Relaxed structures from a DFT study of these cases:
- hydridodimethylaluminium adsorbed on amorphous Si3N4 with 4.3 NH2 and 4.3 NH per nm²
- the reaction N-H* + AlHMe2 → N-AlMe2* + H2 (AlHMe2 = hydridodimethylaluminium) on amorphous Si3N4 with 4.3 NH2 and 4.3 NH per nm²
- the reaction N-H* + AlHMe2 → N-AlHMe* + CH4 (AlHMe2 = hydridodimethylaluminium) on amorphous Si3N4 with 4.3 NH2 and 4.3 NH per nm²

They can include metastable forms and reference structures, such as a clean host or a free molecule. Learned potentials proposed many of the starting structures, and made any amorphous part.

A slab (AlC2H35N46Si31), relaxed in r2SCAN+rVV10 with the first 39 atoms held:
115
Lattice="10.7284 0 0 0.5929 10.8538 0 0 0 30" pbc="T T F"
H 2.188 4.547 6
H 5.754 2.33 6.18
H 10.494 4.26 6.169
H 3.997 7.335 6.398
H 6.981 8.052 6.418
H 3.483 2.948 6.589
H 6.258 10.457 6.727
H 5.228 4.858 6.786
Si 1.007 4.578 6.898
H 1.956 8.568 7.009
H 10.335 1.802 7.178
N 3.734 6.919 7.282
Si 5.192 1.868 7.478
N 3.711 2.662 7.536
N 8.811 6.255 7.483
H 2.967 10.382 7.474
N 5.474 0.144 7.553
H 8.732 0.884 7.606
H 11.187 8.916 7.608
N 0.959 6.191 7.706
Si 7.428 7.49 7.714
N 8.138 0.096 7.828
Si 4.791 5.75 7.882
Si 2.231 7.385 7.867
N 10.335 8.554 8.019
N 1.193 3.546 8.276
Si 10.277 6.88 8.401
N 3.258 10.443 8.433
Si 10.619 2.415 8.501
N 6.178 6.616 8.522
Si 6.696 0.455 8.708
N 6.376 2.136 8.84
Si 2.89 3.427 8.774
Si 9.291 9.658 8.783
Si 8.696 4.95 8.914
N 7.897 8.588 8.904
N 9.094 3.269 8.985
N 3.942 4.813 9.137
N 2.371 7.853 9.543
Si 2.258 0.794 9.617
N 0.537 1.138 9.563
Si 3.487 9.263 9.631
Si 7.494 3.032 9.841
N 9.808 5.957 9.789
N 7.275 4.744 9.891
N 3.075 2.263 9.998
N 4.979 8.631 10.005
Si 6.638 8.916 10.042
Si 6.425 6.204 10.214
N 7.1 10.53 10.342
N 9.641 10.517 10.319
Si 3.931 5.098 10.818
N 3.419 10.56 10.809
Si 10.521 0.266 10.901
Si 1.962 7.085 11.103
N 7.04 7.588 11.098
N 5.008 6.294 11.227
N 2.307 5.356 11.281
N 7.785 2.469 11.463
Si 10.031 5.754 11.454
Si 8.417 10.33 11.514
Si 3.671 2.449 11.614
N 4.652 3.795 11.597
Si 4.696 7.946 11.623
N 0.957 9.679 11.614
N 11.112 7.053 11.774
N 10.532 4.121 11.852
N 3.027 8 12.147
N 4.738 1.264 12.234
N 10.487 1.365 12.267
Si 9.417 2.767 12.29
Si 1.467 4.243 12.331
Si 4.371 10.707 12.266
Si 10.627 8.58 12.437
N 8.949 8.856 12.383
H 4.986 4.092 12.511
N 8.732 6.026 12.525
Si 6.444 1.777 12.553
N 2.239 2.714 12.581
Si 7.901 7.502 12.558
N 5.255 9.28 12.592
Si 2.135 9.375 12.849
N 7.377 0.387 12.89
Si 1.27 1.413 13.229
H 8.579 5.308 13.227
N 2.933 10.845 13.315
H 5.744 9.118 13.467
H 7.886 10.699 13.738
N 6.209 2.796 13.902
N 8.983 3.221 13.904
H 1.106 5.933 13.909
N 0.85 8.824 13.882
N 1.557 5.018 13.968
H 4.496 5.472 13.972
N 6.978 7.596 14.018
H 6.753 3.627 14.067
H 6.255 6.894 14.161
H 5.298 2.85 14.331
H 8.349 2.591 14.383
H 9.823 3.27 14.472
H 0.996 4.453 14.61
H 0.955 8.217 14.681
N 0.772 1.91 14.809
H 7.518 7.686 14.869
Al 3.275 5.277 15.021
H 10.775 1.322 15.205
H 3.508 2.685 15.443
H 1.537 1.955 15.473
H 3.06 7.829 15.535
C 3.459 3.594 16.056
C 2.909 6.898 16.093
H 1.897 6.931 16.516
H 4.377 3.607 16.655
H 2.64 3.453 16.772
H 3.587 6.948 16.953

A slab (AlC2H35N46Si31), relaxed in r2SCAN+rVV10 with the first 39 atoms held:
115
Lattice="10.7284 0 0 0.5929 10.8538 0 0 0 30" pbc="T T F"
H 2.188 4.547 6
H 5.754 2.33 6.18
H 10.494 4.26 6.169
H 3.997 7.335 6.398
H 6.981 8.052 6.418
H 3.483 2.948 6.589
H 6.258 10.457 6.727
H 5.228 4.858 6.786
Si 1.007 4.578 6.898
H 1.956 8.568 7.009
H 10.335 1.802 7.178
N 3.734 6.919 7.282
Si 5.192 1.868 7.478
N 3.711 2.662 7.536
N 8.811 6.255 7.483
H 2.967 10.382 7.474
N 5.474 0.144 7.553
H 8.732 0.884 7.606
H 11.187 8.916 7.608
N 0.959 6.191 7.706
Si 7.428 7.49 7.714
N 8.138 0.096 7.828
Si 4.791 5.75 7.882
Si 2.231 7.385 7.867
N 10.335 8.554 8.019
N 1.193 3.546 8.276
Si 10.277 6.88 8.401
N 3.258 10.443 8.433
Si 10.619 2.415 8.501
N 6.178 6.616 8.522
Si 6.696 0.455 8.708
N 6.376 2.136 8.84
Si 2.89 3.427 8.774
Si 9.291 9.658 8.783
Si 8.696 4.95 8.914
N 7.897 8.588 8.904
N 9.094 3.269 8.985
N 3.942 4.813 9.137
N 2.371 7.853 9.543
Si 2.264 0.794 9.615
N 0.544 1.143 9.563
Si 3.489 9.263 9.631
Si 7.493 3.03 9.843
N 9.803 5.96 9.79
N 7.276 4.744 9.895
N 3.085 2.258 9.989
N 4.98 8.625 10
Si 6.638 8.92 10.042
Si 6.427 6.206 10.219
N 7.103 10.533 10.341
N 9.646 10.534 10.308
Si 3.931 5.095 10.82
N 3.428 10.559 10.808
Si 10.527 0.269 10.896
Si 1.965 7.079 11.098
N 7.028 7.598 11.114
N 5.011 6.286 11.241
N 2.307 5.349 11.287
N 7.778 2.464 11.466
Si 10.021 5.754 11.456
Si 8.426 10.347 11.505
Si 3.665 2.443 11.609
N 4.643 3.789 11.591
Si 4.706 7.946 11.623
N 0.969 9.677 11.598
N 10.511 4.117 11.849
N 0.386 7.048 11.767
N 3.032 7.995 12.141
N 4.737 1.264 12.235
N 10.481 1.354 12.27
Si 9.409 2.755 12.293
Si 1.45 4.231 12.323
N 8.972 8.87 12.345
Si 4.371 10.707 12.272
Si 10.64 8.581 12.416
N 2.218 2.703 12.543
H 5.09 4.011 12.475
N 8.719 6.036 12.526
Si 6.437 1.775 12.561
Si 7.921 7.532 12.56
N 5.246 9.278 12.601
Si 2.142 9.374 12.838
N 7.374 0.385 12.895
Si 1.271 1.413 13.229
H 8.583 5.338 13.251
N 2.929 10.842 13.312
H 5.818 9.142 13.43
H 7.872 10.68 13.73
H 1.387 6.017 13.818
N 6.165 2.838 13.864
N 8.988 3.178 13.923
H 4.87 5.706 13.894
N 0.856 8.82 13.868
N 1.496 5.01 13.961
N 7.097 7.748 14.058
H 6.806 3.551 14.171
H 8.384 2.501 14.377
H 5.293 2.821 14.378
H 6.389 7.086 14.359
H 9.846 3.175 14.474
H 0.665 4.727 14.481
H 0.937 8.211 14.668
N 0.814 1.944 14.805
H 7.702 7.97 14.838
C 4.441 5.953 14.871
H 4.165 7.012 14.851
H 0.202 1.312 15.308
H 3.377 3.209 15.334
H 1.631 2.139 15.381
Al 2.936 4.771 15.369
H 5.228 5.828 15.625
H 1.517 6.323 16.899
C 1.902 5.297 16.966
H 1.036 4.648 17.145
H 2.504 5.26 17.879

A slab (AlC2H35N46Si31), relaxed in r2SCAN+rVV10 with the first 39 atoms held:
115
Lattice="10.7284 0 0 0.5929 10.8538 0 0 0 30" pbc="T T F"
H 2.188 4.547 6
H 5.754 2.33 6.18
H 10.494 4.26 6.169
H 3.997 7.335 6.398
H 6.981 8.052 6.418
H 3.483 2.948 6.589
H 6.258 10.457 6.727
H 5.228 4.858 6.786
Si 1.007 4.578 6.898
H 1.956 8.568 7.009
H 10.335 1.802 7.178
N 3.734 6.919 7.282
Si 5.192 1.868 7.478
N 3.711 2.662 7.536
N 8.811 6.255 7.483
H 2.967 10.382 7.474
N 5.474 0.144 7.553
H 8.732 0.884 7.606
H 11.187 8.916 7.608
N 0.959 6.191 7.706
Si 7.428 7.49 7.714
N 8.138 0.096 7.828
Si 4.791 5.75 7.882
Si 2.231 7.385 7.867
N 10.335 8.554 8.019
N 1.193 3.546 8.276
Si 10.277 6.88 8.401
N 3.258 10.443 8.433
Si 10.619 2.415 8.501
N 6.178 6.616 8.522
Si 6.696 0.455 8.708
N 6.376 2.136 8.84
Si 2.89 3.427 8.774
Si 9.291 9.658 8.783
Si 8.696 4.95 8.914
N 7.897 8.588 8.904
N 9.094 3.269 8.985
N 3.942 4.813 9.137
N 2.371 7.853 9.543
Si 2.245 0.804 9.606
N 0.53 1.134 9.578
Si 3.45 9.274 9.65
Si 7.494 3.028 9.845
N 9.777 5.988 9.786
N 7.278 4.747 9.9
N 3.074 2.264 9.992
N 4.972 8.67 10.012
Si 6.629 8.933 10.009
Si 6.415 6.199 10.214
N 7.12 10.531 10.346
N 9.694 10.47 10.322
Si 3.909 5.079 10.824
N 3.379 10.575 10.806
Si 10.57 0.219 10.959
Si 1.973 7.089 11.114
N 6.95 7.643 11.146
N 5.006 6.267 11.219
N 2.293 5.35 11.279
Si 10.024 5.768 11.44
N 7.767 2.453 11.464
Si 8.456 10.297 11.492
Si 3.62 2.45 11.624
N 4.629 3.777 11.609
Si 4.715 7.926 11.587
N 10.49 4.134 11.774
N 0.385 7.052 11.761
N 1.014 9.686 11.78
N 3.062 7.995 12.122
N 4.695 1.236 12.22
N 10.449 1.376 12.275
Si 9.423 2.785 12.259
Si 4.235 10.736 12.289
Si 1.411 4.264 12.363
N 8.98 8.839 12.353
Si 6.407 1.731 12.518
H 5.069 4.003 12.497
N 8.704 6.039 12.516
Si 7.922 7.529 12.543
Si 10.668 8.566 12.468
N 2.185 2.726 12.564
N 5.15 9.258 12.762
H 6.122 9.581 12.794
N 7.221 0.249 12.858
H 8.479 5.283 13.152
Si 2.208 9.254 13.178
N 2.285 0.044 13.346
Si 1.228 1.429 13.272
H 7.663 0.089 13.751
N 6.223 2.8 13.833
N 9.06 3.265 13.899
N 1.274 4.874 13.988
H 0.975 5.842 14.04
H 4.448 5.912 14.049
N 0.76 8.702 13.983
N 7.038 7.67 14.076
H 7.026 3.309 14.178
H 9.835 3.819 14.257
H 3.154 8.825 14.428
H 8.926 2.496 14.547
H 5.513 2.616 14.526
H 2.131 4.79 14.524
H 6.902 6.759 14.505
Al 4.893 8.439 14.574
H 7.598 8.213 14.728
H 0.788 8.058 14.76
N 0.792 1.716 14.91
C 4.449 6.539 14.948
H 0.662 2.674 15.2
H 3.447 6.472 15.384
H 6.079 10.543 15.479
H 1.412 1.248 15.556
H 5.137 6.076 15.667
C 5.505 9.725 15.931
H 4.67 10.191 16.463
H 6.148 9.27 16.693

A slab (AlC2H35N46Si31), relaxed in r2SCAN+rVV10 with the first 39 atoms held:
115
Lattice="10.7284 0 0 0.5929 10.8538 0 0 0 30" pbc="T T F"
H 2.188 4.547 6
H 5.754 2.33 6.18
H 10.494 4.26 6.169
H 3.997 7.335 6.398
H 6.981 8.052 6.418
H 3.483 2.948 6.589
H 6.258 10.457 6.727
H 5.228 4.858 6.786
Si 1.007 4.578 6.898
H 1.956 8.568 7.009
H 10.335 1.802 7.178
N 3.734 6.919 7.282
Si 5.192 1.868 7.478
N 3.711 2.662 7.536
N 8.811 6.255 7.483
H 2.967 10.382 7.474
N 5.474 0.144 7.553
H 8.732 0.884 7.606
H 11.187 8.916 7.608
N 0.959 6.191 7.706
Si 7.428 7.49 7.714
N 8.138 0.096 7.828
Si 4.791 5.75 7.882
Si 2.231 7.385 7.867
N 10.335 8.554 8.019
N 1.193 3.546 8.276
Si 10.277 6.88 8.401
N 3.258 10.443 8.433
Si 10.619 2.415 8.501
N 6.178 6.616 8.522
Si 6.696 0.455 8.708
N 6.376 2.136 8.84
Si 2.89 3.427 8.774
Si 9.291 9.658 8.783
Si 8.696 4.95 8.914
N 7.897 8.588 8.904
N 9.094 3.269 8.985
N 3.942 4.813 9.137
N 2.371 7.853 9.543
Si 2.251 0.801 9.6
N 0.533 1.149 9.565
Si 3.501 9.257 9.678
Si 7.49 3.041 9.834
N 9.791 5.977 9.796
N 7.278 4.752 9.892
N 3.063 2.271 9.996
Si 6.62 8.917 10.037
N 4.986 8.676 10.149
Si 6.39 6.198 10.202
N 7.113 10.532 10.344
N 9.659 10.526 10.304
Si 3.891 5.101 10.796
N 3.372 10.592 10.82
Si 10.528 0.284 10.903
N 4.959 6.289 11.077
Si 2.01 7.114 11.129
N 6.977 7.609 11.174
N 2.287 5.378 11.287
N 7.768 2.486 11.462
Si 10.061 5.773 11.455
Si 8.441 10.348 11.485
Si 3.619 2.484 11.615
N 4.608 3.816 11.61
N 0.956 9.711 11.643
N 10.524 4.14 11.842
N 0.402 7.084 11.761
Si 4.821 7.838 11.881
N 4.703 1.302 12.211
N 3.06 8.064 12.184
N 10.44 1.378 12.277
Si 9.413 2.81 12.273
Si 4.284 10.787 12.269
Si 1.465 4.295 12.411
Si 10.648 8.59 12.434
N 8.971 8.883 12.363
Si 6.407 1.798 12.518
H 4.996 4.092 12.503
Si 7.957 7.529 12.541
N 2.192 2.712 12.579
N 8.759 6.057 12.558
H 6.21 9.85 12.57
N 7.26 0.338 12.846
N 5.28 9.465 12.773
Si 2.128 9.384 12.877
Si 1.226 1.435 13.238
H 8.615 5.317 13.239
H 5.187 7.172 13.201
N 2.304 0.017 13.348
H 7.469 0.012 13.776
N 6.192 2.828 13.86
N 8.98 3.266 13.899
N 0.832 8.832 13.907
N 1.628 5.004 13.964
H 6.848 3.54 14.132
H 1.456 5.991 14.076
N 7.194 7.688 14.189
H 8.473 2.563 14.426
H 5.331 2.82 14.381
H 9.832 3.458 14.419
H 6.895 6.761 14.489
H 0.955 8.159 14.649
Al 5.575 8.851 14.583
N 0.741 1.885 14.838
H 1.361 4.473 14.78
H 7.949 7.968 14.817
H 3.557 7.227 14.994
H 10.701 1.331 15.197
H 5.473 0.435 15.383
H 1.503 1.814 15.502
C 4.111 7.978 15.561
C 6.402 10.289 15.678
H 7.499 10.33 15.692
H 3.402 8.737 15.914
H 4.495 7.492 16.466
H 6.1 10.166 16.725

A slab (AlC2H35N46Si31), relaxed in r2SCAN+rVV10 with the first 39 atoms held:
115
Lattice="10.7284 0 0 0.5929 10.8538 0 0 0 30" pbc="T T F"
H 2.188 4.547 6
H 5.754 2.33 6.18
H 10.494 4.26 6.169
H 3.997 7.335 6.398
H 6.981 8.052 6.418
H 3.483 2.948 6.589
H 6.258 10.457 6.727
H 5.228 4.858 6.786
Si 1.007 4.578 6.898
H 1.956 8.568 7.009
H 10.335 1.802 7.178
N 3.734 6.919 7.282
Si 5.192 1.868 7.478
N 3.711 2.662 7.536
N 8.811 6.255 7.483
H 2.967 10.382 7.474
N 5.474 0.144 7.553
H 8.732 0.884 7.606
H 11.187 8.916 7.608
N 0.959 6.191 7.706
Si 7.428 7.49 7.714
N 8.138 0.096 7.828
Si 4.791 5.75 7.882
Si 2.231 7.385 7.867
N 10.335 8.554 8.019
N 1.193 3.546 8.276
Si 10.277 6.88 8.401
N 3.258 10.443 8.433
Si 10.619 2.415 8.501
N 6.178 6.616 8.522
Si 6.696 0.455 8.708
N 6.376 2.136 8.84
Si 2.89 3.427 8.774
Si 9.291 9.658 8.783
Si 8.696 4.95 8.914
N 7.897 8.588 8.904
N 9.094 3.269 8.985
N 3.942 4.813 9.137
N 2.371 7.853 9.543
Si 2.251 0.794 9.614
N 0.532 1.141 9.564
Si 3.475 9.262 9.636
Si 7.491 3.033 9.849
N 9.798 5.956 9.786
N 7.275 4.751 9.898
N 3.075 2.255 9.989
N 4.976 8.644 9.988
Si 6.624 8.935 10.01
Si 6.409 6.205 10.22
N 7.101 10.536 10.341
N 9.649 10.514 10.308
Si 3.931 5.074 10.823
N 3.382 10.557 10.817
Si 10.511 0.289 10.904
Si 2.011 7.062 11.096
N 4.997 6.275 11.226
N 6.929 7.65 11.156
N 2.32 5.34 11.296
N 7.774 2.467 11.471
Si 10.05 5.755 11.453
Si 8.425 10.304 11.496
Si 3.647 2.437 11.614
N 4.649 3.768 11.592
Si 4.797 7.949 11.629
N 0.409 7.066 11.682
N 0.938 9.711 11.663
N 10.528 4.128 11.862
N 3.076 8.012 12.134
N 4.715 1.241 12.228
N 10.454 1.373 12.27
Si 9.415 2.791 12.292
Si 10.627 8.54 12.35
N 8.966 8.822 12.314
Si 4.317 10.704 12.288
Si 1.461 4.271 12.408
Si 6.426 1.736 12.538
H 5.098 3.994 12.475
N 8.752 6.054 12.52
N 2.218 2.695 12.566
Si 7.884 7.499 12.581
N 5.211 9.289 12.694
Si 2.15 9.347 12.825
N 7.253 0.268 12.872
H 6.169 9.58 12.876
Si 1.242 1.425 13.239
H 8.528 5.307 13.171
N 2.883 10.827 13.335
H 7.718 0.075 13.755
N 6.188 2.801 13.845
N 8.972 3.22 13.912
N 1.49 5.113 13.924
N 0.889 8.6 13.88
N 6.957 7.416 14.008
H 2.399 5.506 14.146
H 6.882 3.457 14.167
H 1.12 7.64 14.158
H 6.216 8.064 14.224
H 8.53 2.475 14.442
H 9.807 3.464 14.435
H 5.418 2.658 14.478
H 1.176 4.574 14.723
N 0.758 1.922 14.813
H 7.462 7.16 14.845
H 9.939 10.644 14.972
H 10.727 1.359 15.19
H 9.555 7.068 15.382
H 1.515 1.904 15.487
Al 10.792 9.359 15.537
C 9.679 7.835 16.158
H 2.372 10.373 16.185
H 8.681 8.136 16.489
C 1.561 9.871 16.72
H 10.15 7.332 17.009
H 1.998 8.987 17.199
H 1.249 10.535 17.533

A slab (AlC2H35N46Si31), relaxed in r2SCAN+rVV10 with the first 39 atoms held:
115
Lattice="10.7284 0 0 0.5929 10.8538 0 0 0 30" pbc="T T F"
H 2.188 4.547 6
H 5.754 2.33 6.18
H 10.494 4.26 6.169
H 3.997 7.335 6.398
H 6.981 8.052 6.418
H 3.483 2.948 6.589
H 6.258 10.457 6.727
H 5.228 4.858 6.786
Si 1.007 4.578 6.898
H 1.956 8.568 7.009
H 10.335 1.802 7.178
N 3.734 6.919 7.282
Si 5.192 1.868 7.478
N 3.711 2.662 7.536
N 8.811 6.255 7.483
H 2.967 10.382 7.474
N 5.474 0.144 7.553
H 8.732 0.884 7.606
H 11.187 8.916 7.608
N 0.959 6.191 7.706
Si 7.428 7.49 7.714
N 8.138 0.096 7.828
Si 4.791 5.75 7.882
Si 2.231 7.385 7.867
N 10.335 8.554 8.019
N 1.193 3.546 8.276
Si 10.277 6.88 8.401
N 3.258 10.443 8.433
Si 10.619 2.415 8.501
N 6.178 6.616 8.522
Si 6.696 0.455 8.708
N 6.376 2.136 8.84
Si 2.89 3.427 8.774
Si 9.291 9.658 8.783
Si 8.696 4.95 8.914
N 7.897 8.588 8.904
N 9.094 3.269 8.985
N 3.942 4.813 9.137
N 2.371 7.853 9.543
Si 2.245 0.803 9.606
N 0.53 1.139 9.584
Si 3.452 9.272 9.649
Si 7.491 3.031 9.842
N 9.783 5.98 9.79
N 7.275 4.747 9.895
N 3.073 2.264 9.991
N 4.973 8.668 10.015
Si 6.63 8.931 10.011
Si 6.416 6.199 10.217
N 7.118 10.532 10.344
N 9.69 10.478 10.317
Si 3.901 5.086 10.82
N 3.38 10.573 10.802
Si 10.562 0.223 10.956
Si 1.971 7.094 11.112
N 6.955 7.642 11.15
N 5.005 6.268 11.219
N 2.284 5.357 11.262
N 7.753 2.46 11.463
Si 10.033 5.763 11.451
Si 8.453 10.303 11.49
Si 3.615 2.45 11.622
N 4.62 3.783 11.614
Si 4.715 7.926 11.591
N 10.505 4.127 11.805
N 0.387 7.06 11.762
N 1.017 9.693 11.773
N 3.061 7.999 12.123
N 4.691 1.235 12.208
N 10.425 1.371 12.285
Si 9.405 2.8 12.264
N 8.984 8.849 12.344
Si 4.236 10.735 12.282
Si 1.44 4.286 12.388
Si 6.395 1.736 12.511
H 4.994 4.051 12.517
N 8.699 6.034 12.509
Si 7.934 7.531 12.544
Si 10.669 8.574 12.46
N 2.185 2.718 12.566
N 5.152 9.26 12.761
H 6.124 9.582 12.789
N 7.213 0.258 12.851
Si 1.217 1.436 13.233
H 8.573 5.306 13.21
Si 2.211 9.262 13.175
N 2.285 0.056 13.338
H 7.63 0.087 13.755
N 6.202 2.73 13.888
N 8.97 3.293 13.876
N 1.539 5 13.939
N 0.754 8.728 13.983
H 6.772 3.538 14.077
H 4.757 5.907 14.08
H 1.308 5.973 14.066
N 7.084 7.716 14.085
H 8.427 2.637 14.424
H 5.326 2.725 14.386
H 9.816 3.495 14.401
H 3.154 8.825 14.429
H 6.949 6.827 14.556
Al 4.903 8.463 14.581
H 7.65 8.29 14.704
N 0.735 1.906 14.831
H 1.346 4.438 14.754
H 0.779 8.08 14.756
C 4.568 6.546 14.951
H 10.67 1.387 15.188
H 3.543 6.33 15.254
H 1.49 1.806 15.5
H 6.031 10.614 15.457
H 5.224 6.194 15.759
C 5.495 9.777 15.92
H 4.653 10.214 16.465
H 6.165 9.345 16.671

A slab (H28N46Si31), relaxed in r2SCAN+rVV10 with the first 39 atoms held:
105
Lattice="10.7284 0 0 0.5929 10.8538 0 0 0 30" pbc="T T F"
H 2.188 4.547 6
H 5.754 2.33 6.18
H 10.494 4.26 6.169
H 3.997 7.335 6.398
H 6.981 8.052 6.418
H 3.483 2.948 6.589
H 6.258 10.457 6.727
H 5.228 4.858 6.786
Si 1.007 4.578 6.898
H 1.956 8.568 7.009
H 10.335 1.802 7.178
N 3.734 6.919 7.282
Si 5.192 1.868 7.478
N 3.711 2.662 7.536
N 8.811 6.255 7.483
H 2.967 10.382 7.474
N 5.474 0.144 7.553
H 8.732 0.884 7.606
H 11.187 8.916 7.608
N 0.959 6.191 7.706
Si 7.428 7.49 7.714
N 8.138 0.096 7.828
Si 4.791 5.75 7.882
Si 2.231 7.385 7.867
N 10.335 8.554 8.019
N 1.193 3.546 8.276
Si 10.277 6.88 8.401
N 3.258 10.443 8.433
Si 10.619 2.415 8.501
N 6.178 6.616 8.522
Si 6.696 0.455 8.708
N 6.376 2.136 8.84
Si 2.89 3.427 8.774
Si 9.291 9.658 8.783
Si 8.696 4.95 8.914
N 7.897 8.588 8.904
N 9.094 3.269 8.985
N 3.942 4.813 9.137
N 2.371 7.853 9.543
Si 2.26 0.794 9.616
N 0.538 1.137 9.561
Si 3.485 9.261 9.628
Si 7.496 3.029 9.838
N 9.804 5.959 9.787
N 7.274 4.74 9.892
N 3.077 2.26 9.996
N 4.979 8.625 10
Si 6.638 8.916 10.04
Si 6.424 6.199 10.216
N 7.1 10.53 10.344
N 9.643 10.52 10.316
Si 3.916 5.099 10.823
N 3.425 10.558 10.807
Si 10.523 0.268 10.897
Si 1.961 7.07 11.1
N 7.04 7.587 11.096
N 5.012 6.284 11.249
N 2.29 5.347 11.265
N 7.787 2.46 11.458
Si 10.041 5.743 11.45
Si 8.422 10.34 11.511
Si 3.651 2.448 11.62
N 4.629 3.793 11.596
Si 4.696 7.944 11.615
N 0.963 9.684 11.612
N 10.531 4.114 11.836
N 11.108 7.058 11.757
N 3.031 7.993 12.143
N 4.74 1.268 12.237
N 10.478 1.356 12.269
Si 9.434 2.775 12.275
Si 4.378 10.705 12.261
Si 1.47 4.262 12.397
Si 10.635 8.578 12.422
N 8.957 8.864 12.375
Si 6.447 1.776 12.541
H 5.077 4.026 12.476
N 8.731 6.025 12.515
Si 7.919 7.508 12.541
N 2.221 2.692 12.579
N 5.262 9.276 12.586
Si 2.143 9.368 12.839
N 7.383 0.392 12.899
Si 1.268 1.396 13.224
H 8.583 5.322 13.23
N 2.944 10.831 13.315
H 5.76 9.118 13.455
H 7.839 10.669 13.717
N 6.188 2.856 13.84
N 8.999 3.195 13.908
N 0.857 8.814 13.877
N 1.624 4.983 13.951
N 7.032 7.631 14.033
H 1.346 5.947 14.054
H 6.901 3.473 14.194
H 6.377 6.885 14.235
H 8.552 2.434 14.409
H 5.357 2.789 14.404
H 9.844 3.42 14.426
H 0.963 8.144 14.624
N 0.777 1.819 14.832
H 1.357 4.428 14.751
H 7.624 7.76 14.844
H 10.717 1.272 15.156
H 1.526 1.701 15.504

A slab (AlC2H33N46Si31), relaxed in r2SCAN+rVV10 with the first 39 atoms held:
113
Lattice="10.7284 0 0 0.5929 10.8538 0 0 0 30" pbc="T T F"
H 2.188 4.547 6
H 5.754 2.33 6.18
H 10.494 4.26 6.169
H 3.997 7.335 6.398
H 6.981 8.052 6.418
H 3.483 2.948 6.589
H 6.258 10.457 6.727
H 5.228 4.858 6.786
Si 1.007 4.578 6.898
H 1.956 8.568 7.009
H 10.335 1.802 7.178
N 3.734 6.919 7.282
Si 5.192 1.868 7.478
N 3.711 2.662 7.536
N 8.811 6.255 7.483
H 2.967 10.382 7.474
N 5.474 0.144 7.553
H 8.732 0.884 7.606
H 11.187 8.916 7.608
N 0.959 6.191 7.706
Si 7.428 7.49 7.714
N 8.138 0.096 7.828
Si 4.791 5.75 7.882
Si 2.231 7.385 7.867
N 10.335 8.554 8.019
N 1.193 3.546 8.276
Si 10.277 6.88 8.401
N 3.258 10.443 8.433
Si 10.619 2.415 8.501
N 6.178 6.616 8.522
Si 6.696 0.455 8.708
N 6.376 2.136 8.84
Si 2.89 3.427 8.774
Si 9.291 9.658 8.783
Si 8.696 4.95 8.914
N 7.897 8.588 8.904
N 9.094 3.269 8.985
N 3.942 4.813 9.137
N 2.371 7.853 9.543
Si 2.266 0.795 9.614
N 0.542 1.138 9.563
Si 3.484 9.26 9.631
Si 7.499 3.029 9.836
N 9.797 5.969 9.782
N 7.275 4.74 9.894
N 3.09 2.255 9.988
N 4.98 8.629 9.999
Si 6.639 8.918 10.038
Si 6.423 6.198 10.215
N 7.104 10.53 10.346
N 9.646 10.517 10.315
Si 3.918 5.092 10.829
N 3.427 10.562 10.812
Si 10.526 0.261 10.891
Si 1.97 7.06 11.108
N 7.029 7.591 11.102
N 5.012 6.282 11.246
N 2.301 5.34 11.302
Si 10.043 5.74 11.437
N 7.802 2.454 11.453
Si 8.426 10.334 11.512
Si 3.671 2.443 11.609
N 4.646 3.788 11.59
Si 4.709 7.943 11.614
N 0.965 9.683 11.616
N 10.525 4.104 11.77
N 0.384 7.05 11.756
N 3.041 7.994 12.138
N 4.752 1.267 12.244
N 10.485 1.353 12.27
Si 9.445 2.781 12.255
Si 4.389 10.705 12.263
Si 1.443 4.25 12.42
Si 10.641 8.569 12.424
N 8.963 8.858 12.372
Si 6.465 1.777 12.545
N 2.229 2.68 12.548
H 5.097 4.005 12.475
N 8.74 6.028 12.511
Si 7.921 7.507 12.542
N 5.263 9.276 12.592
Si 2.147 9.354 12.837
N 7.396 0.388 12.899
Si 1.293 1.38 13.169
H 8.548 5.307 13.195
N 2.942 10.826 13.323
H 5.782 9.122 13.45
H 7.874 10.677 13.729
N 6.235 2.894 13.81
N 9.075 3.245 13.888
N 0.867 8.799 13.878
N 1.374 4.723 14.049
N 7.032 7.628 14.03
H 6.978 3.502 14.114
H 0.914 5.607 14.232
H 6.356 6.899 14.225
H 9.821 3.765 14.338
H 8.644 2.587 14.524
H 5.475 2.802 14.467
H 0.992 8.091 14.587
H 7.613 7.749 14.85
N 0.891 1.792 14.871
H 10.617 1.749 15.031
H 3.806 2.209 15.299
H 1.314 1.08 15.462
Al 1.647 3.598 15.491
H 4.201 3.879 15.745
C 3.497 3.058 15.922
H 10.143 4.234 16.716
H 3.628 2.749 16.963
C 0.468 4.111 16.992
H 0.779 5.068 17.427
H 0.494 3.387 17.813
